Relaxed surfaces of LaTaN3 (C2/m)

Miller indices refer to the conventional cell with roughly a = 12.5 Å, b = 3.9 Å, c = 6.3 Å, beta = 105.0°. A slab's termination, or an adsorbate's site, needn't be the most stable one. Unless it was free, the lattice is the bulk crystal's, which may come from another functional.

A (100) slab (12 La, 36 N and 12 Ta atoms), relaxed in r2SCAN with the first 28 atoms held:
60
Lattice="6.4412 0 0 0 8.0065 0 0 0 32.8895" pbc="T T F"
Ta 4.715 2.002 12.109
Ta 4.715 6.005 12.109
La 1.698 0 12.48
La 1.698 4.003 12.48
N 2.824 2.002 13.57
N 2.824 6.005 13.57
N 4.213 2.002 14.117
N 4.213 6.005 14.117
La 5.338 0 15.207
La 5.338 4.003 15.207
Ta 2.322 2.002 15.578
Ta 2.322 6.005 15.578
N 0.438 2.002 15.696
N 0.438 6.005 15.696
N 2.86 0 15.794
N 2.86 4.003 15.794
N 2.716 2.002 17.642
N 2.716 6.005 17.642
N 5.137 0 17.741
N 5.137 4.003 17.741
Ta 3.254 0 17.859
Ta 3.254 4.003 17.859
La 0.237 2.002 18.23
La 0.237 6.005 18.23
N 1.362 0 19.32
N 1.362 4.003 19.32
N 2.752 0 19.867
N 2.752 4.003 19.867
N 5.796 7.938 7.32
N 5.077 7.986 8.221
N 5.536 4.003 8.726
La 0.397 2.159 9.369
La 0.397 5.851 9.366
N 1.947 4.001 9.83
Ta 3.935 4.003 9.856
N 1.869 0.002 10.012
Ta 3.742 0.001 9.969
N 4.301 1.947 10.079
N 4.294 6.057 10.08
N 4.138 0 11.941
N 4.173 4.003 11.874
N 0.155 2.025 12.008
N 0.155 5.983 12.008
La 3.987 2.002 20.905
La 3.845 6.005 21.002
Ta 0.829 0.002 21.31
Ta 0.829 4.001 21.31
N 1.443 2.002 21.448
N 5.392 4.041 21.453
N 5.392 7.969 21.453
N 1.356 6.005 21.574
N 1.232 0.092 23.371
Ta 1.877 2.002 23.374
N 3.752 2.002 23.423
N 1.232 3.911 23.371
Ta 1.598 6.005 23.583
N 3.578 6.005 23.641
La 5.152 4.167 24.054
La 5.152 7.843 24.054
N 0.01 6.005 24.713

A (100) slab (6 La, 18 N and 6 Ta atoms), relaxed in r2SCAN with the first 12 atoms held:
30
Lattice="4.0033 0 0 0 6.4412 0 0 0 32.3426" pbc="T T F"
N 2.002 2.824 13.023
N 2.002 4.213 13.57
La 0 5.338 14.66
Ta 2.002 2.322 15.031
N 2.002 0.438 15.149
N 0 2.86 15.247
N 2.002 2.716 17.095
N 0 5.137 17.194
Ta 0 3.254 17.312
La 2.002 0.237 17.683
N 0 1.362 18.773
N 0 2.752 19.32
N 0 5.548 8.044
La 2.002 0.36 8.565
N 0 2.122 9.231
Ta 0 4.067 9.308
N 2.002 4.435 9.611
N 2.002 0.342 11.368
N 0 4.385 11.423
Ta 2.002 4.916 11.517
La 0 1.755 11.652
La 2.002 3.821 20.691
Ta 0 0.659 20.826
N 2.002 1.19 20.92
N 0 5.233 20.974
N 0 1.14 22.731
Ta 2.002 1.508 23.035
N 2.002 3.454 23.111
La 0 5.216 23.777
N 2.002 0.028 24.299

A (40-1) slab (8 La, 24 N and 8 Ta atoms), relaxed in r2SCAN:
40
Lattice="4.0033 0 0 2.0016 12.7867 0 0 0 26.0447" pbc="T T F"
N 2.002 10.463 7.63
Ta 4.003 10.028 7.979
La 2.002 2.501 8.444
N 4.003 5.199 8.693
N 4.003 0.897 8.809
N 4.003 3.754 8.799
N 4.003 8.404 8.896
La 2.002 6.68 9.056
N 4.003 11.254 9.447
Ta 2.002 11.933 9.399
Ta 4.003 4.227 10.827
N 2.002 4.72 10.757
La 4.003 9.234 11.203
N 2.002 12.185 11.386
N 2.002 7.664 11.473
N 2.002 10.732 11.615
N 4.003 2.568 11.788
La 2.002 1.014 11.933
Ta 2.002 6.05 12.423
N 4.003 5.479 12.503
N 4.003 11.78 13.542
Ta 2.002 11.21 13.622
La 4.003 3.459 14.112
N 2.002 1.905 14.257
N 2.002 6.527 14.43
N 2.002 9.596 14.571
N 2.002 5.075 14.659
La 4.003 8.025 14.841
Ta 2.002 0.245 15.218
N 2.002 12.54 15.287
Ta 2.002 5.327 16.645
N 4.003 6.005 16.598
La 2.002 10.58 16.988
N 4.003 8.855 17.149
N 2.002 0.719 17.245
N 2.002 3.576 17.236
N 4.003 12.06 17.351
La 4.003 1.972 17.6
Ta 4.003 7.232 18.066
N 2.002 6.797 18.414

A (100) slab (18 La, 54 N and 18 Ta atoms), relaxed in r2SCAN:
90
Lattice="6.4412 0 0 0 12.0098 0 0 0 33.4364" pbc="T T F"
N 4.527 11.975 7.885
N 5.683 11.968 8.382
N 5.558 4.002 8.691
La 0.356 2.073 9.286
La 0.437 5.795 9.355
La 0.509 10.131 9.502
N 1.98 4.03 9.799
Ta 3.965 3.962 9.823
Ta 3.827 11.974 9.839
N 4.376 6.168 10.004
N 1.764 8.022 10.032
N 4.393 9.865 9.963
N 1.927 11.932 10.017
N 4.242 1.963 10.072
Ta 3.655 8.01 10.099
N 4.227 4.027 11.82
N 0.196 2.013 11.927
N 4.256 11.986 11.93
N 0.162 5.977 12.001
N 4.011 8.01 11.994
N 0.157 10.013 12.014
Ta 4.765 1.969 12.081
Ta 4.728 5.989 12.1
Ta 4.721 10.042 12.114
La 1.708 3.985 12.359
La 1.69 0.031 12.464
La 1.569 7.989 12.596
N 2.836 2.031 13.557
N 2.821 5.955 13.573
N 2.816 10.03 13.577
N 4.231 2.043 14.079
N 4.218 5.985 14.088
N 4.205 9.985 14.108
La 5.322 0.005 15.188
La 5.365 3.997 15.213
La 5.31 8.007 15.226
Ta 2.323 2.007 15.568
Ta 2.33 5.991 15.572
Ta 2.305 10.015 15.571
N 0.442 1.996 15.692
N 0.447 6.011 15.691
N 0.42 10.007 15.685
N 2.868 0.008 15.791
N 2.879 3.999 15.814
N 2.846 8.003 15.784
N 2.708 1.994 17.645
N 2.697 10.013 17.622
N 5.134 0.006 17.744
N 2.729 6.008 17.652
N 5.128 8 17.745
N 5.156 4.004 17.752
Ta 3.27 3.996 17.865
Ta 3.246 8.02 17.865
Ta 3.253 12.004 17.869
La 0.253 1.997 18.249
La 0.265 6.004 18.211
La 0.211 10.015 18.223
N 1.37 4.027 19.329
N 1.357 8.027 19.349
N 1.344 11.969 19.357
N 2.759 3.982 19.86
N 2.755 8.056 19.863
N 2.74 11.98 19.879
La 4.006 6.022 20.84
La 3.886 1.971 20.973
La 3.867 10.026 21.077
Ta 0.854 3.969 21.322
Ta 0.848 8.023 21.337
Ta 0.81 0.033 21.356
N 5.419 3.998 21.422
N 1.565 6.002 21.443
N 5.414 8.034 21.435
N 1.319 2.025 21.506
N 5.38 11.999 21.51
N 1.349 9.985 21.617
Ta 1.921 6.001 23.338
N 1.334 0.038 23.365
N 3.648 2.079 23.42
N 3.812 5.99 23.405
N 1.2 7.844 23.433
N 1.182 4.146 23.474
Ta 1.748 2.038 23.597
Ta 1.61 10.049 23.614
N 3.595 9.981 23.637
La 5.066 3.881 23.934
La 5.139 8.217 24.082
La 5.22 11.938 24.15
N 0.017 10.01 24.745
N 6.333 2.044 25.054
N 1.048 2.036 25.552
